Relaxed structures from a DFT study of an O vacancy near the interface of amorphous HfO2 on amorphous In2O3

They can include metastable forms and reference structures, such as a clean host or a free molecule. Learned potentials proposed many of the starting structures, and made any amorphous part.

A periodic cell (Hf80In104O315), relaxed in HSE06:
499
Lattice="11 11 0 -11 11 0 0 0 26.2338" pbc="T T T"
O -0.119 9.566 0.033
Hf 7.621 8.15 0.228
O 5.927 9.512 0.179
Hf -3.304 8.161 0.266
O -5.19 9.474 0.301
O -1.502 18.15 0.263
Hf -5.377 5.482 0.372
Hf 5.51 5.565 0.404
O -1.487 7.245 0.364
O 0.027 15.614 0.387
O 3.755 6.412 0.52
O -10.006 11.729 0.522
In 1.854 16.707 0.507
O 3.934 17.445 0.542
O -0.2 4.489 0.572
In -1.15 11.322 0.633
O 1.028 11.97 0.553
In 1.673 5.596 0.681
In 9.743 11.123 0.658
O 7.695 11.844 0.738
O -3.255 11.861 0.743
O 2.539 3.605 0.817
O 2.771 9.965 1.026
O 2.724 14.715 1.006
O -8.211 9.687 1.086
In 0.684 2.704 1.194
In -6.726 8.292 1.408
In 5.697 11.313 1.401
In -5.271 11.353 1.405
In 0.753 13.997 1.444
In 3.604 8.205 1.457
O 6.538 7.086 1.646
O -7.216 12.29 1.605
O 3.808 12.363 1.634
O -4.51 7.162 1.665
O 8.626 9.32 1.688
O -2.377 9.343 1.771
O -1.152 1.871 1.931
O 1.559 7.591 1.925
In -0.356 8.448 1.926
O -1.112 13.036 1.925
In -0.282 19.241 1.857
In -3.079 13.872 2.025
In 7.949 13.851 2.022
O 1.531 18.193 2.04
O -5.508 15.645 2.184
O 5.637 15.604 2.162
In -8.909 11.128 2.422
In 2.084 11.279 2.453
O -4.885 13.025 2.636
O -2.637 4.792 2.745
O 6.173 12.988 2.679
In 4.236 14.116 2.722
O 1.226 5.097 2.824
In -6.807 14.035 2.784
O -2.688 15.735 2.92
O 0.987 15.751 2.937
O 0.278 21.032 2.993
O 1.304 1.958 3.14
O 0.155 10.302 3.121
In 7.435 9.238 3.345
O -5.367 10.231 3.286
O 5.612 10.242 3.29
O 1.324 13.018 3.313
In -0.792 5.25 3.439
In -4.3 5.913 3.43
O -6.791 7.624 3.404
O 3.929 7.655 3.435
In -3.558 9.234 3.439
In -4.359 16.897 3.433
In -0.853 16.324 3.635
O -0.956 18.419 3.735
O -0.475 7.356 3.839
In 2.36 17.475 3.776
In 1.842 6.921 3.87
In -0.742 12.502 3.939
In -0.647 1.67 3.997
O -2.773 13.088 4.146
O 8.348 13.276 4.221
O 3.489 15.553 4.178
In 1.967 3.684 4.409
O -3.405 7.49 4.377
O 7.171 7.593 4.468
O -8.364 10.641 4.526
O 2.658 10.696 4.493
In -4.623 11.998 4.606
In 6.35 12.019 4.588
O -0.153 3.611 4.725
O 4.369 13.074 4.669
In 1.577 14.646 4.682
O -6.519 13.009 4.776
O -0.57 14.456 4.836
In -6.853 9.118 4.875
In 4.18 9.15 4.862
O 7.899 10.552 4.894
O -3.146 10.507 5.001
In 0.751 20.602 4.975
In 0.764 9.821 5.12
O 2.203 19.081 5.275
O -4.572 5.048 5.418
O -4.562 15.996 5.409
O -1.693 5.399 5.5
O 1.656 5.612 5.531
O 2.138 8.289 5.473
In -2.662 14.576 5.637
O 1.291 16.623 5.582
In -2.035 18.539 5.616
O -0.291 0.51 5.654
In -2.804 3.664 5.744
O -0.372 11.571 5.746
O -1.787 16.51 5.681
In -1.827 7.405 5.799
In 4.772 14.778 5.826
In -6.073 14.656 5.975
O -5.975 10.671 6.241
O 5.049 10.719 6.188
In -7.812 11.908 6.179
In 3.204 11.943 6.153
O 6.631 13.402 6.274
O 1.834 2.599 6.376
O -4.256 13.388 6.371
O 1.812 13.576 6.441
O -0.67 19.942 6.419
O -0.658 8.992 6.491
O -6.405 7.929 6.625
O 4.627 7.941 6.617
In 8.99 10.602 6.63
In -0.025 4.78 6.698
In -2.06 10.568 6.719
In 2.719 6.801 7.003
In -0.227 15.993 7.005
In 2.611 17.769 6.98
In 6.051 6.371 7.137
O -3.402 7.821 7.129
O 4.244 5.215 7.231
In -5.005 6.381 7.167
O 7.6 7.874 7.162
O 4.178 16.242 7.229
O -1.343 3.142 7.398
In 0.374 1.586 7.507
O 4.187 13.386 7.489
O -1.342 14.17 7.486
O 1.848 10.956 7.621
In 0.308 12.645 7.569
O -6.8 13.338 7.566
O -9.113 10.943 7.663
In -5.373 9.359 7.909
In 5.709 9.367 7.883
In 5.963 12.385 7.928
O -0.992 6.366 7.977
O 7.392 10.789 8.036
In -5.014 12.351 7.99
O 1.552 5.035 8.089
O -3.632 10.732 8.123
O 1.568 16.047 8.146
O -0.92 17.461 8.316
O 10.117 11.139 8.361
O -0.908 11.153 8.427
O 1.642 7.729 8.511
O 1.664 18.726 8.541
In 2.945 3.652 8.576
O -3.71 5.121 8.591
In 0.423 9.387 8.562
In 2.961 14.65 8.576
O -3.704 16.154 8.615
In 0.396 20.336 8.583
In -2.714 7.166 9.018
O 4.68 10.966 9.02
O -5.05 7.674 9.085
O 5.953 7.683 9.085
O -6.319 10.951 9.095
In -2.715 18.203 9.068
In -2.227 3.576 9.343
O 1.483 2.21 9.368
O 1.506 13.197 9.382
In -2.275 14.542 9.396
In 0.526 6.18 9.478
O -1.38 8.818 9.632
In 2.668 11.397 9.632
O 6.591 13.364 9.648
In -8.346 11.409 9.663
O -4.402 13.375 9.692
In 0.696 17.098 9.705
O -1.415 19.896 9.669
In -2.386 10.797 10.018
In 8.623 10.83 9.976
O -0.533 15.4 10.045
O 4.058 4.288 10.145
O -0.546 4.487 10.083
O 4.062 15.252 10.168
In 6.056 15.45 10.19
In -4.951 15.483 10.186
O -9.62 9.993 10.442
O 1.403 9.982 10.423
O -1.66 1.861 10.586
O -1.675 12.826 10.64
O 6.691 10.021 10.778
O -4.321 10.009 10.859
In 5.586 11.805 10.901
In -5.438 11.813 10.962
In 0.375 2.924 11.109
O -3.026 7.283 11.107
In 5.698 8.02 11.146
In 0.367 13.907 11.123
O 3.599 7.439 11.246
In -5.304 8.007 11.152
O -3.049 18.329 11.153
O -3.156 4.254 11.307
O 0.505 7.092 11.349
O -7.406 7.449 11.255
O 3.621 12.172 11.35
O -3.162 15.268 11.328
O -7.405 12.214 11.375
O 0.482 18.178 11.433
O 1.693 15.757 11.556
O 1.765 4.563 11.702
O -5.235 5.911 11.702
O 5.764 5.926 11.707
In -1.259 8.242 11.758
In 2.01 8.576 11.836
In -1.288 19.294 11.788
In 2.015 19.612 11.857
In 3.685 5.433 11.953
O -1.926 10.247 12.034
O 9.052 10.305 12.037
In 3.679 16.439 11.959
In -2.704 13.59 12.447
In 8.298 13.582 12.429
O -4.205 12.151 12.528
O 6.779 12.16 12.499
O 0.942 1.591 12.738
In -3.309 5.882 12.704
O 0.976 12.596 12.732
In -3.317 16.901 12.716
O -0.76 3.685 12.89
In 0.25 5.501 12.882
O -0.748 14.692 12.891
In 0.234 16.524 12.935
In -8.002 13.341 13.081
In 3.05 13.256 13.066
O -6.501 14.719 13.107
O 4.459 14.719 13.104
O -5.152 8.669 13.173
O 5.84 8.706 13.158
O 0.23 9.027 13.238
In -3.765 10.222 13.231
In 7.232 10.25 13.239
O -1.472 6.792 13.346
In -0.498 10.971 13.331
In 10.509 11.007 13.316
O 0.203 20.062 13.275
O -1.483 17.807 13.368
O -7.877 9.118 13.53
O 3.121 9.088 13.523
O -1.698 12.558 14.008
O 9.271 12.557 14.012
O 3.987 6.103 14.146
O 7.196 14.445 14.163
O -3.772 14.462 14.18
O 1.625 14.922 14.231
O 3.992 17.104 14.15
O 1.632 3.873 14.296
Hf 0.117 2.651 14.619
O -4.23 5.985 14.553
O 3.659 12.017 14.603
O -7.346 12.055 14.601
Hf 0.141 13.652 14.602
O -4.252 17.004 14.555
O 0.8 6.419 14.683
Hf -6.487 8.118 14.703
Hf 4.522 8.106 14.694
O -2.22 9.301 14.66
O 8.747 9.301 14.666
O 0.792 17.443 14.725
In 2.263 10.428 14.816
In -8.735 10.469 14.82
Hf -5.568 15.321 14.795
Hf 5.425 15.322 14.792
O 0.514 0.556 15.136
Hf -0.538 8.009 15.104
O 0.529 11.538 15.117
Hf -0.548 19.043 15.108
O -4.077 11.343 15.152
O 6.903 11.349 15.153
Hf 2.449 5.508 15.508
Hf 2.446 16.511 15.51
Hf -3.041 13.199 15.617
Hf 7.942 13.202 15.616
O -1.33 3.624 15.658
O 1.207 8.827 15.704
O -1.297 14.622 15.663
O 1.204 19.862 15.698
O -4.825 8.399 15.808
O 6.177 8.411 15.806
O 3.633 3.885 15.937
O 3.618 14.876 15.931
O -7.122 9.773 16.05
O 3.869 9.76 16.063
O -1.752 6.525 16.246
Hf -6.058 11.634 16.184
Hf 4.935 11.628 16.196
O 3.344 7.202 16.308
O -5.077 13.601 16.257
O 5.908 13.604 16.261
O -1.764 17.529 16.25
O 3.332 18.209 16.305
Hf -3.835 6.833 16.425
Hf -3.837 17.838 16.429
Hf -2.89 10.07 16.483
Hf 8.089 10.071 16.483
O 0.888 2.454 16.623
O -1.832 11.824 16.589
O 9.149 11.824 16.593
O 0.922 13.439 16.595
O -5.275 5.358 16.683
O -5.27 16.362 16.688
O -0.945 9.34 16.897
O -0.962 20.338 16.89
Hf -1.607 4.735 17.288
Hf -1.6 15.743 17.282
Hf 0.097 0.777 17.409
O 1.755 5.067 17.356
Hf 2.281 8.53 17.381
Hf 0.112 11.772 17.4
O 1.757 16.063 17.359
Hf 2.257 19.536 17.37
O -2.966 3.232 17.477
O -4.734 10.711 17.469
O 6.255 10.712 17.472
O -2.953 14.238 17.467
Hf 2.586 3.135 17.639
O -7.325 12.169 17.618
O 3.671 12.169 17.628
Hf 2.589 14.135 17.641
O -3.165 8.368 17.738
O 7.819 8.373 17.752
O -9.48 10.422 17.875
O 1.53 10.417 17.877
Hf -4.75 14.992 17.991
Hf 6.245 14.995 17.996
O 0.674 7.489 18.123
O 0.664 18.49 18.124
O -3.345 5.618 18.238
O -3.345 16.62 18.239
O -6.586 14.44 18.555
O 4.413 14.436 18.567
O -0.382 4.447 18.772
Hf -1.067 8.608 18.818
O -2.498 10.362 18.814
O 8.487 10.369 18.823
O -0.378 15.455 18.776
Hf -1.092 19.614 18.812
O 1.515 12.681 18.948
O 1.516 1.677 18.952
O -0.895 12.543 19.04
O -0.906 1.549 19.052
Hf -4.411 9.664 19.11
Hf 6.572 9.678 19.123
O -7.809 9.051 19.163
O 3.193 9.06 19.189
Hf 1.212 5.825 19.353
O -5.147 7.832 19.369
O 5.833 7.854 19.399
Hf -8.06 11.154 19.365
Hf 2.932 11.157 19.379
Hf 1.214 16.83 19.361
O 2.145 3.9 19.619
O 3.127 6.317 19.564
O 2.142 14.899 19.63
O 3.145 17.291 19.561
O -1.963 7.202 19.914
O -6.015 10.694 19.919
O 4.979 10.743 19.917
O -1.966 18.203 19.909
Hf 0.255 2.922 20.13
Hf 0.251 13.928 20.125
O -4.853 15.453 20.074
O 6.141 15.463 20.084
Hf -3.854 6.391 20.229
Hf -3.863 17.396 20.22
O -0.5 20.894 20.244
O -0.49 9.887 20.255
Hf -2.033 11.572 20.431
Hf 8.956 11.583 20.444
Hf -6.967 7.689 20.488
Hf 4.014 7.687 20.531
Hf -6.883 14.637 20.527
Hf 4.102 14.664 20.533
O 0.477 7.423 20.63
O -3.771 12.772 20.603
O 7.228 12.794 20.637
O 0.483 18.409 20.634
O -7.311 12.675 20.779
O 3.657 12.701 20.817
O -3.783 10.213 21.056
O 7.197 10.238 21.06
O 0.285 4.893 21.159
O -9.06 10.735 21.199
O 1.932 10.732 21.223
O 0.294 15.895 21.176
O -2.562 5.117 21.302
O -1.391 13.454 21.334
O -2.569 16.121 21.28
O -1.379 2.447 21.363
O 5.461 6.639 21.497
O -5.519 6.668 21.5
Hf -5.346 11.75 21.537
Hf 5.648 11.757 21.56
Hf 0.838 20.089 21.715
Hf -1.092 6.521 21.846
Hf 0.841 9.076 21.75
Hf -3.56 14.482 21.827
Hf -1.105 17.516 21.84
Hf 7.448 14.485 21.862
O 1.121 2.461 21.986
O 3.216 4.687 21.96
O -3.189 7.551 22.04
O 1.092 13.458 21.995
O 3.203 15.716 21.979
O -3.215 18.563 22.011
O 2.771 19.069 22.008
O 2.76 8.069 22.066
O -5.602 13.826 22.13
O 5.381 13.848 22.157
O -1.65 11.096 22.381
O 9.33 11.093 22.392
O -0.999 19.498 22.633
O -0.994 8.492 22.66
O -6.725 10.923 22.737
O 4.274 10.918 22.738
Hf -8.502 12.051 22.809
Hf 2.524 12.084 22.79
Hf -2.945 9.541 22.896
Hf 8.038 9.53 22.891
Hf 1.335 4.431 22.98
Hf 1.321 15.434 23.014
O 0.687 6.443 23.132
O -4.548 4.793 23.209
O -4.557 15.783 23.182
O 0.662 17.444 23.184
Hf -0.752 1.746 23.303
Hf -0.757 12.782 23.269
Hf -4.557 6.819 23.391
Hf 6.435 6.805 23.378
O -2.762 2.78 23.542
O -4.205 11.304 23.517
O 6.789 11.311 23.533
O -2.779 13.741 23.488
O -4.846 8.842 23.633
O 6.123 8.84 23.598
Hf -6.573 15.403 23.637
Hf 4.429 15.41 23.631
O -10.163 11.575 23.807
O 0.855 11.575 23.822
O -7.934 13.783 23.794
O 2.987 13.846 23.817
O 1.141 20.023 23.794
O 1.105 8.988 23.878
O -1.763 17.249 23.906
O 4.53 17.45 23.935
O -0.181 3.604 24.047
O -1.712 6.224 23.965
O 4.519 6.457 23.956
Hf 2.567 7.277 24.042
O -0.241 14.639 24.002
Hf 2.599 18.318 23.968
O 2.512 5.189 24.439
Hf -5.981 10.301 24.543
O 2.497 16.237 24.502
Hf 5.015 10.269 24.59
Hf -0.559 7.841 24.737
Hf -0.556 18.86 24.691
O -2.442 8.984 24.82
O 8.559 8.974 24.79
O 3.169 11.494 24.833
O -7.483 8.911 24.883
O -7.855 11.422 24.881
O 3.427 8.932 24.975
O -1.621 12.101 25.001
O 9.377 12.102 25.053
Hf 7.431 12.716 25.105
Hf -3.54 12.754 25.092
In -1.616 4.619 25.291
In -1.575 15.751 25.344
O -4.12 6.585 25.432
O -4.183 17.57 25.411
Hf -9.238 10.072 25.53
Hf 1.706 10.256 25.452
O -6.007 14.936 25.548
O 4.97 14.918 25.527
O 1.17 7.152 25.602
O -5.491 12.126 25.59
O 5.471 12.135 25.603
O 1.286 18.383 25.586
In -7.397 13.246 25.863
In 3.561 13.277 25.895
O -3.204 3.554 26.172
O -3.094 14.549 26.169
O -0.151 20.452 26.218
